Relaxed surfaces of Os6Sc6Sb2BaSrTa2 (P4mm)

Miller indices refer to the conventional cell with roughly a = 4.5 Å, c = 18.9 Å. A slab's termination, or an adsorbate's site, needn't be the most stable one. Unless it was free, the lattice is the bulk crystal's, which may come from another functional.

A (001) slab (1 Ba, 6 Os, 2 Sb, 6 Sc, 1 Sr and 2 Ta atoms), relaxed in r2SCAN with the first 10 atoms held:
18
Lattice="4.51 0 0 0 4.51 0 0 0 31.942" pbc="T T F"
Os 0 0 12.691
Os 2.255 2.255 12.739
Ta 2.255 0 14.303
Ta 0 2.255 14.303
Os 0 0 15.774
Os 2.255 2.255 15.788
Sc 2.255 0 17.567
Sc 0 2.255 17.567
Os 0 0 19.131
Os 2.255 2.255 19.183
Sr 0 0 7.938
Sb 2.255 2.255 8.791
Sc 2.255 0 11.061
Sc 0 2.255 11.061
Sc 2.255 0 20.695
Sc 0 2.255 20.695
Sb 0 0 22.851
Ba 2.255 2.255 24.082

A (101) slab (3 Ba, 18 Os, 6 Sb, 18 Sc, 3 Sr and 6 Ta atoms), relaxed in r2SCAN with the first 25 atoms held:
54
Lattice="4.51 0 0 0 19.6027 0 0 0 30.0197" pbc="T T F"
Sc 2.255 19.242 12.117
Sb 2.255 10.167 12.289
Os 0 1.161 12.477
Sc 2.255 2.688 12.838
Sc 0 12.391 12.815
Os 2.255 14.025 13.201
Sb 0 4.819 13.342
Ta 0 15.547 13.561
Os 2.255 16.992 13.902
Sr 0 8.797 14.282
Sc 0 18.723 14.312
Os 2.255 0.693 14.683
Sc 0 2.169 15.032
Sc 2.255 11.872 15.009
Os 0 13.459 15.384
Ba 2.255 5.422 15.801
Ta 2.255 15.028 15.755
Os 0 16.459 16.094
Sc 2.255 18.204 16.506
Sb 2.255 9.13 16.678
Os 0 0.123 16.866
Sc 2.255 1.651 17.227
Sc 0 11.353 17.204
Os 2.255 12.987 17.59
Sb 0 3.782 17.731
Sb 2.255 12.086 7.857
Sc 0 13.794 8.223
Os 2.255 15.135 9.017
Ta 0 16.614 9.273
Sr 0 10.287 9.614
Os 2.255 17.968 9.669
Sc 0 0.052 9.793
Os 2.255 1.619 10.349
Sc 0 3.055 10.644
Sc 2.255 12.956 10.656
Os 0 14.517 11.049
Ba 2.255 6.346 11.162
Ta 2.255 16.074 11.396
Os 0 17.526 11.764
Ta 0 14.504 17.941
Os 2.255 15.977 18.246
Sc 0 17.64 18.703
Sr 0 7.876 18.815
Os 2.255 19.195 19.071
Sc 0 1.049 19.452
Sc 2.255 11.011 19.5
Os 0 12.551 19.609
Ta 2.255 13.997 20.065
Os 0 15.426 20.324
Ba 2.255 4.009 20.545
Sc 2.255 16.94 20.96
Os 0 18.506 21.184
Sc 2.255 0.335 21.706
Sb 0 1.968 22.262

A (100) slab (3 Ba, 18 Os, 6 Sb, 18 Sc, 3 Sr and 6 Ta atoms), relaxed in r2SCAN with the first 18 atoms held:
54
Lattice="4.51 0 0 0 19.0768 0 0 0 27.0749" pbc="T T F"
Sc 2.255 1.762 12.41
Os 0 3.325 12.41
Sc 2.255 4.895 12.41
Sb 0 7.084 12.41
Sr 0 11.171 12.41
Sc 2.255 14.332 12.41
Os 0 15.963 12.41
Ta 2.255 17.575 12.41
Os 0 19.045 12.41
Sc 0 1.762 14.665
Os 2.255 3.378 14.665
Sc 0 4.895 14.665
Ba 2.255 8.237 14.665
Sb 2.255 12.047 14.665
Sc 0 14.332 14.665
Os 2.255 16.011 14.665
Ta 0 17.575 14.665
Os 2.255 19.06 14.665
Sr 0 11.469 7.624
Sb 0 6.533 7.654
Sc 2.255 1.599 7.799
Sc 2.255 4.727 7.767
Sc 2.255 14.559 7.838
Os 0 3.166 7.931
Ta 2.255 17.588 8.006
Os 0 16.064 8.108
Os 0 19.029 8.067
Ba 2.255 8.052 9.82
Sb 2.255 12.018 10.028
Sc 0 1.74 10.141
Os 2.255 3.34 10.138
Sc 0 4.85 10.113
Sc 0 14.314 10.129
Os 2.255 0.009 10.206
Os 2.255 16.021 10.22
Ta 0 17.577 10.179
Sc 2.255 1.712 16.931
Os 0 3.277 16.934
Sc 2.255 14.31 16.896
Os 0 15.941 16.872
Ta 2.255 17.546 16.895
Os 0 19.046 16.879
Sc 2.255 4.863 16.992
Sr 0 11.333 17.109
Sb 0 7.204 17.19
Os 2.255 16.054 18.976
Os 2.255 18.968 19.019
Os 2.255 3.229 19.121
Ta 0 17.532 19.079
Sc 0 4.704 19.165
Sc 0 1.567 19.279
Sb 2.255 12.481 19.279
Sc 0 14.455 19.34
Ba 2.255 8.291 19.449

A (211) slab (6 Ba, 36 Os, 12 Sb, 36 Sc, 6 Sr and 12 Ta atoms), relaxed in r2SCAN with the first 40 atoms held:
108
Lattice="10.0846 0 0 -4.0338 19.1831 0 0 0 27.8451" pbc="T T F"
Os 4.034 16.512 11.757
Sc 6.051 5.461 11.911
Sc -1.008 14.952 11.922
Os 1.008 3.791 12.088
Sb 4.034 12.774 12.152
Ta 6.051 2.236 12.252
Os 1.008 0.759 12.409
Sr 4.034 8.71 12.582
Sc 2.017 18.174 12.596
Os -3.025 16.566 12.765
Sc -1.008 5.567 12.914
Sc 2.017 15.058 12.925
Os 4.034 3.945 13.086
Ta 9.076 2.342 13.255
Ba 7.059 11.734 13.276
Os 4.034 0.879 13.41
Sc 5.042 18.28 13.598
Sb 7.059 7.945 13.677
Os 0 16.724 13.763
Sc 2.017 5.673 13.917
Sc 5.042 15.164 13.928
Os 7.059 4.003 14.094
Sb 0 12.986 14.158
Ta 2.017 2.448 14.258
Os 7.059 0.971 14.414
Sr 0 8.922 14.588
Sc -2.017 18.386 14.601
Os 3.025 16.779 14.771
Sc 5.042 5.779 14.92
Sc -2.017 15.27 14.931
Os 0 4.157 15.092
Ta 5.042 2.554 15.261
Ba 3.025 11.946 15.282
Os 0 1.091 15.416
Sc 1.008 18.492 15.604
Sb 3.025 8.157 15.683
Os 6.051 16.936 15.769
Sc 8.068 5.885 15.923
Sc 1.008 15.376 15.934
Os 3.025 4.215 16.099
Ba 5.761 13.65 7.5
Sb 2.263 12.608 8.017
Sc 3.891 4.952 8.123
Os 9.026 3.404 8.407
Ta 3.902 1.793 8.473
Sr 2.715 9.365 8.552
Sc -0.185 17.719 8.582
Os 9.066 0.271 8.707
Sc 7.061 4.982 8.928
Sc -0.107 14.53 8.956
Os 5.515 16.316 8.962
Os 2.154 3.476 9.214
Ta 7.156 1.877 9.271
Sb 5.128 7.409 9.436
Os 2.129 0.4 9.485
Sc 3.069 17.88 9.551
Os -2.1 16.297 9.65
Sc 0.086 5.211 9.875
Sc 3.076 14.748 9.883
Sb -2.095 12.505 10.044
Os 5.055 3.522 10.1
Ta 0.035 2.027 10.202
Os 5.068 0.496 10.396
Sr 7.911 8.799 10.457
Os 1 16.328 10.635
Sc 6.068 18.035 10.696
Sc 2.993 5.387 10.946
Sc 6.054 14.784 10.975
Os 8.056 3.716 11.136
Ba 1.009 11.641 11.123
Ta 3.005 2.107 11.307
Sb 0.996 7.945 11.265
Os 8.043 0.658 11.442
Sc -0.986 18.049 11.591
Ta 8.084 2.669 16.213
Os 3.048 1.18 16.402
Sb 6.101 12.883 16.583
Sc 4.013 18.624 16.586
Sr 6.034 9.115 16.717
Os -0.993 17.026 16.828
Sc 0.995 6.045 16.906
Sc 4.129 15.515 16.927
Os 6.038 4.385 17.098
Ta 0.954 2.811 17.261
Os 6.023 1.312 17.446
Ba -0.784 12.041 17.493
Sc -3.016 18.782 17.562
Sb -0.974 8.362 17.707
Sc -3.04 15.552 17.91
Os 2.035 17.198 17.95
Os 8.968 4.484 18.031
Sc 3.995 6.078 17.987
Ta 3.963 2.908 18.222
Os 8.957 1.406 18.352
Sb 2.012 13.847 18.498
Sc -0.109 18.964 18.695
Os 1.953 4.549 18.805
Os 5.126 17.371 18.792
Sc 7.203 6.289 18.889
Ta 7.222 3.038 19.042
Sc -0.104 15.961 19.065
Os 2.01 1.612 19.16
Ba 4.644 11.814 19.537
Os -2.374 17.304 19.561
Sc 3.199 19.062 19.602
Sb 4.894 8.312 19.748
Sr 1.539 7.572 19.917
Sc 3.449 16.018 19.94

A (111) slab (4 Ba, 24 Os, 8 Sb, 24 Sc, 4 Sr and 8 Ta atoms), relaxed in r2SCAN with the first 30 atoms held:
72
Lattice="6.378 0 0 3.189 19.3415 0 0 0 27.8811" pbc="T T F"
Os 3.189 2.754 11.599
Os 6.378 2.806 11.607
Sc 4.784 13.873 11.841
Sc 7.973 13.873 11.841
Sb 3.189 6.462 12.219
Ba 6.378 7.598 12.409
Ta 4.784 17.071 12.376
Ta 7.973 17.071 12.376
Sc 1.595 0.949 12.914
Sc 4.784 0.949 12.914
Sr 3.189 10.493 12.892
Sb 6.378 11.356 13.037
Sc 1.595 4.039 13.43
Sc 4.784 4.039 13.43
Os 3.189 15.218 13.682
Os 6.378 15.266 13.69
Os 3.189 18.259 14.191
Os 6.378 18.273 14.193
Os 6.378 2.228 14.744
Os 3.189 2.28 14.753
Sc 4.784 13.347 14.986
Sc 7.973 13.347 14.986
Sb 6.378 5.936 15.364
Ta 4.784 16.545 15.521
Ta 7.973 16.545 15.521
Ba 3.189 7.072 15.554
Sr 6.378 9.967 16.038
Sc 1.595 0.423 16.059
Sc 4.784 0.423 16.059
Sb 3.189 10.831 16.182
Os 3.189 19.187 8.207
Os 6.378 19.181 8.202
Os 6.378 3.299 8.715
Ba 3.189 7.965 8.726
Os 3.189 3.382 8.822
Sc 4.783 14.359 8.89
Sc 7.973 14.359 8.89
Sb 6.378 7.225 9.051
Ta 4.779 17.616 9.233
Ta 7.977 17.616 9.233
Sr 6.378 10.823 9.666
Sb 3.189 11.844 9.676
Sc 1.58 1.465 9.752
Sc 4.798 1.465 9.752
Sc 1.543 4.716 10.209
Sc 4.835 4.716 10.209
Os 3.189 15.745 10.521
Os 6.378 15.72 10.539
Os 3.189 18.77 11.101
Os 6.378 18.768 11.104
Sc 1.596 3.52 16.557
Sc 4.782 3.52 16.557
Os 6.378 14.7 16.766
Os 3.189 14.775 16.77
Os 6.378 17.746 17.371
Os 3.189 17.771 17.382
Os 3.189 1.64 18.018
Os 6.378 1.7 18.006
Sc 4.79 12.78 18.138
Sc 7.966 12.78 18.138
Ta 4.793 15.925 18.606
Ta 7.963 15.925 18.606
Ba 6.378 6.667 18.84
Sb 3.189 5.535 18.853
Sc 4.78 19.147 19.148
Sc 7.976 19.147 19.148
Sr 3.189 9.511 19.308
Sb 6.378 10.34 19.321
Sc 1.631 2.996 19.571
Sc 4.747 2.996 19.571
Os 3.189 14.267 19.633
Os 6.378 14.281 19.63

A (201) slab (5 Ba, 30 Os, 10 Sb, 30 Sc, 5 Sr and 10 Ta atoms), relaxed in r2SCAN with the first 30 atoms held:
90
Lattice="4.51 0 0 0 38.4193 0 0 0 26.6524" pbc="T T F"
Os 0 2.773 11.458
Os 2.255 22.034 11.464
Sc 2.255 4.332 11.642
Sc 0 23.541 11.642
Sb 0 6.506 11.899
Ba 2.255 26.86 12.034
Sr 0 10.565 12.379
Sb 2.255 30.644 12.482
Sc 2.255 13.703 12.75
Sc 0 32.913 12.75
Os 0 15.323 12.941
Os 2.255 34.58 12.947
Ta 2.255 16.924 13.13
Ta 0 36.133 13.13
Os 0 18.384 13.303
Os 2.255 37.608 13.305
Sc 0 0.955 13.514
Sc 2.255 20.165 13.514
Os 2.255 2.56 13.703
Os 0 21.718 13.697
Sc 0 4.067 13.881
Sc 2.255 23.276 13.881
Sb 0 25.451 14.138
Ba 2.255 7.385 14.274
Sr 0 29.51 14.618
Sb 2.255 11.17 14.721
Sc 0 13.439 14.989
Sc 2.255 32.648 14.989
Os 2.255 15.106 15.186
Os 0 34.268 15.181
Sr 0 11.381 7.775
Sb 2.255 32.007 7.871
Sc 0 33.747 8.054
Sc 2.255 14.526 8.233
Os 0 15.982 8.679
Os 2.255 35.182 8.67
Ta 0 36.681 8.75
Ta 2.255 17.508 8.759
Sc 0 1.349 8.912
Sc 2.255 20.627 8.942
Os 0 18.928 9
Os 2.255 38.077 8.988
Os 2.255 2.965 9.291
Os 0 22.17 9.28
Sc 2.255 23.794 9.34
Sc 0 4.423 9.42
Ba 2.255 7.783 9.54
Sb 0 25.649 9.568
Sr 0 30.338 9.754
Sb 2.255 11.744 10.193
Sc 0 13.99 10.493
Sc 2.255 33.201 10.55
Os 2.255 15.664 10.766
Os 0 34.811 10.755
Ta 0 17.216 10.919
Ta 2.255 36.395 10.923
Os 2.255 18.709 11.12
Os 0 37.885 11.114
Sc 2.255 1.2 11.269
Sc 0 20.442 11.27
Ta 0 16.657 15.356
Ta 2.255 35.837 15.353
Os 2.255 18.157 15.502
Os 0 37.331 15.514
Sc 2.255 0.614 15.757
Sc 0 19.866 15.754
Os 0 2.168 15.944
Os 2.255 21.451 15.941
Sc 0 22.962 16.144
Sc 2.255 3.703 16.18
Sb 0 5.845 16.505
Ba 2.255 26.154 16.982
Sb 2.255 30.499 17.003
Sr 0 10.221 17.052
Os 0 14.917 17.247
Sc 2.255 13.381 17.308
Os 2.255 34.095 17.254
Sc 0 32.426 17.377
Ta 2.255 16.407 17.526
Ta 0 35.544 17.532
Os 0 17.855 17.622
Os 2.255 36.991 17.625
Sc 0 0.176 18.094
Os 2.255 1.823 18.117
Sc 2.255 19.439 18.075
Os 0 21.018 18.113
Sc 0 3.256 18.376
Sc 2.255 22.512 18.459
Sb 0 24.213 18.819
Ba 2.255 6.576 18.917

A (102) slab (3 Ba, 18 Os, 6 Sb, 18 Sc, 3 Sr and 6 Ta atoms), relaxed in r2SCAN with the first 24 atoms held:
54
Lattice="4.51 0 0 0 21.1017 0 0 0 30.1134" pbc="T T F"
Os 0 12.503 12.674
Sc 0 17.875 12.72
Sb 0 2.549 12.956
Sb 2.255 7.999 13.039
Ta 2.255 13.96 13.363
Os 2.255 19.336 13.411
Sc 0 10.065 14.016
Os 0 15.29 13.992
Sc 0 20.707 14.059
Sr 0 6.244 14.703
Os 2.255 11.583 14.733
Sc 2.255 16.911 14.758
Ta 0 12.997 15.402
Os 0 18.325 15.427
Ba 2.255 2.627 15.487
Os 2.255 14.339 16.037
Sc 2.255 9.101 16.054
Sc 2.255 19.743 16.098
Os 0 10.575 16.751
Sc 0 15.947 16.797
Sb 0 0.621 17.034
Sb 2.255 6.072 17.116
Ta 2.255 12.033 17.44
Os 2.255 17.408 17.488
Sc 2.255 13.417 7.782
Os 0 14.558 8.808
Sb 2.255 10.611 9.055
Ta 2.255 15.944 9.383
Sc 0 12.149 9.862
Os 0 17.19 10.087
Sr 0 8.468 10.464
Sc 2.255 18.807 10.568
Os 2.255 13.498 10.666
Ba 2.255 4.541 11.211
Ta 0 14.946 11.339
Os 0 20.15 11.394
Sc 2.255 0.506 12.004
Os 2.255 16.259 12.02
Sc 2.255 11.022 12.058
Os 0 13.398 18.048
Sc 0 18.758 18.122
Sc 0 8.226 18.206
Os 2.255 9.77 18.66
Sr 0 4.231 18.767
Sc 2.255 14.916 18.832
Ta 0 11.051 19.399
Os 0 16.307 19.54
Ba 2.255 0.372 19.783
Os 2.255 12.384 19.952
Sc 2.255 17.601 20.263
Sc 0 13.715 20.912
Sb 0 19.159 21.147
Os 2.255 15.206 21.462
Sc 0 16.447 22.3

A (203) slab (5 Ba, 30 Os, 10 Sb, 30 Sc, 5 Sr and 10 Ta atoms), relaxed in r2SCAN with the first 40 atoms held:
90
Lattice="4.51 0 0 0 40.4816 0 0 0 29.0185" pbc="T T F"
Sb 2.255 9.093 12.151
Os 0 16.443 12.364
Os 2.255 36.697 12.369
Sb 0 3.662 12.617
Sc 0 11.247 12.914
Sc 2.255 31.488 12.914
Sc 2.255 18.133 12.964
Ba 2.255 24.989 13.002
Sc 0 38.373 12.964
Os 2.255 12.829 13.475
Os 0 19.607 13.486
Os 0 33.025 13.459
Os 2.255 39.897 13.504
Sc 0 0.845 14.011
Sr 0 7.514 13.983
Ta 0 14.303 13.998
Sc 2.255 21.086 14.011
Ta 2.255 34.544 13.998
Sb 2.255 28.58 14.276
Os 2.255 15.703 14.494
Os 0 35.93 14.49
Sb 0 23.149 14.743
Sc 2.255 10.493 15.04
Sc 0 30.734 15.04
Ba 2.255 3.995 15.128
Sc 0 17.379 15.089
Sc 2.255 37.62 15.089
Os 0 12.03 15.585
Os 2.255 18.902 15.629
Os 2.255 32.316 15.601
Os 0 39.094 15.612
Sc 2.255 0.091 16.136
Ta 2.255 13.549 16.123
Sc 0 20.332 16.136
Sr 0 27.001 16.109
Ta 0 33.79 16.123
Sb 2.255 7.586 16.401
Os 0 14.936 16.615
Os 2.255 35.19 16.62
Sb 0 2.155 16.868
Sb 2.255 11.469 7.945
Sc 0 13.118 8.5
Sc 2.255 33.448 8.485
Os 2.255 14.371 9.425
Os 0 34.688 9.394
Sr 0 9.477 9.479
Ta 0 15.822 9.818
Ta 2.255 36.13 9.807
Sb 2.255 30.767 10.009
Os 2.255 17.127 10.377
Os 0 37.439 10.396
Ba 2.255 5.516 10.723
Sc 0 18.791 10.688
Sc 0 32.396 10.682
Sc 2.255 39.088 10.718
Sc 2.255 12.035 10.825
Os 2.255 33.816 11.344
Os 0 0.02 11.415
Os 0 13.537 11.382
Os 2.255 20.282 11.432
Sr 0 28.815 11.689
Sc 0 21.695 11.844
Sc 2.255 1.534 11.87
Ta 2.255 15.051 11.89
Ta 0 35.322 11.878
Sc 2.255 16.55 17.215
Sc 0 36.809 17.216
Sc 0 9.831 17.268
Sc 2.255 30.124 17.282
Ba 2.255 23.204 17.513
Os 2.255 11.416 17.566
Os 0 31.655 17.556
Os 2.255 38.316 17.748
Os 0 18.012 17.777
Sr 0 5.853 18.182
Ta 0 12.755 18.178
Ta 2.255 33.029 18.185
Sc 0 39.722 18.283
Sc 2.255 19.379 18.359
Os 2.255 14.146 18.596
Os 0 34.435 18.599
Sb 0 21.03 19.087
Sc 0 15.566 19.415
Sc 2.255 35.859 19.397
Ba 2.255 2.04 19.715
Os 2.255 17.113 19.794
Os 0 37.399 19.773
Sc 0 18.428 20.504
Sc 2.255 38.753 20.45
Sb 0 40.312 21.185

A (201) slab (5 Ba, 30 Os, 10 Sb, 30 Sc, 5 Sr and 10 Ta atoms), relaxed in r2SCAN with the first 32 atoms held:
90
Lattice="4.51 0 0 0 38.4193 0 0 0 26.8617" pbc="T T F"
Os 0 18.384 11.408
Os 2.255 37.608 11.41
Sc 0 0.955 11.619
Sc 2.255 20.165 11.619
Os 2.255 2.56 11.808
Os 0 21.718 11.802
Sc 0 4.067 11.986
Sc 2.255 23.276 11.986
Sb 0 25.451 12.244
Ba 2.255 7.385 12.379
Sr 0 29.51 12.723
Sb 2.255 11.17 12.826
Sc 0 13.439 13.094
Sc 2.255 32.648 13.094
Os 2.255 15.106 13.291
Os 0 34.268 13.286
Ta 0 16.659 13.475
Ta 2.255 35.869 13.475
Os 2.255 18.134 13.649
Os 0 37.329 13.648
Sc 2.255 0.69 13.858
Sc 0 19.9 13.858
Os 0 2.244 14.042
Os 2.255 21.505 14.048
Sc 2.255 3.802 14.226
Sc 0 23.012 14.226
Sb 0 5.977 14.483
Ba 2.255 26.33 14.618
Sr 0 10.035 14.963
Sb 2.255 30.115 15.065
Sc 2.255 13.174 15.334
Sc 0 32.384 15.334
Ba 2.255 8.21 7.881
Sr 0 30.295 8.124
Sb 2.255 12.118 8.298
Sc 0 14.126 8.456
Sc 2.255 33.421 8.587
Os 2.255 15.68 9.006
Os 0 34.881 9.014
Ta 0 17.156 9.069
Ta 2.255 36.408 9.073
Sc 2.255 1.1 9.274
Os 2.255 18.589 9.314
Sc 0 20.278 9.26
Os 0 37.828 9.315
Os 0 2.655 9.623
Os 2.255 21.92 9.644
Sc 2.255 4.224 9.68
Sb 0 6.34 9.675
Sc 0 23.37 9.761
Ba 2.255 26.707 9.871
Sr 0 10.848 10.366
Sb 2.255 30.667 10.537
Sc 0 32.914 10.847
Sc 2.255 13.709 10.862
Os 0 15.304 11.083
Os 2.255 34.584 11.106
Ta 2.255 16.909 11.25
Ta 0 36.135 11.252
Os 0 14.801 15.477
Os 2.255 34.072 15.471
Ta 2.255 16.373 15.684
Ta 0 35.608 15.69
Os 2.255 37.108 15.844
Os 0 17.875 15.856
Sc 0 0.39 16.1
Sc 2.255 19.586 16.102
Os 2.255 1.976 16.284
Os 0 21.139 16.294
Sc 0 3.483 16.488
Sc 2.255 22.695 16.536
Sb 0 24.643 16.853
Ba 2.255 6.685 17.339
Sr 0 29.088 17.322
Sb 2.255 11.05 17.362
Os 2.255 14.623 17.584
Sc 2.255 32.319 17.635
Os 0 33.858 17.566
Sc 0 12.975 17.721
Ta 0 16.082 17.858
Ta 2.255 35.349 17.852
Os 2.255 17.513 17.96
Os 0 36.798 17.96
Sc 0 19.128 18.443
Os 2.255 20.762 18.44
Sc 2.255 38.38 18.422
Os 0 1.545 18.455
Sc 0 22.245 18.749
Sc 2.255 3.041 18.799
Sb 0 4.75 19.157
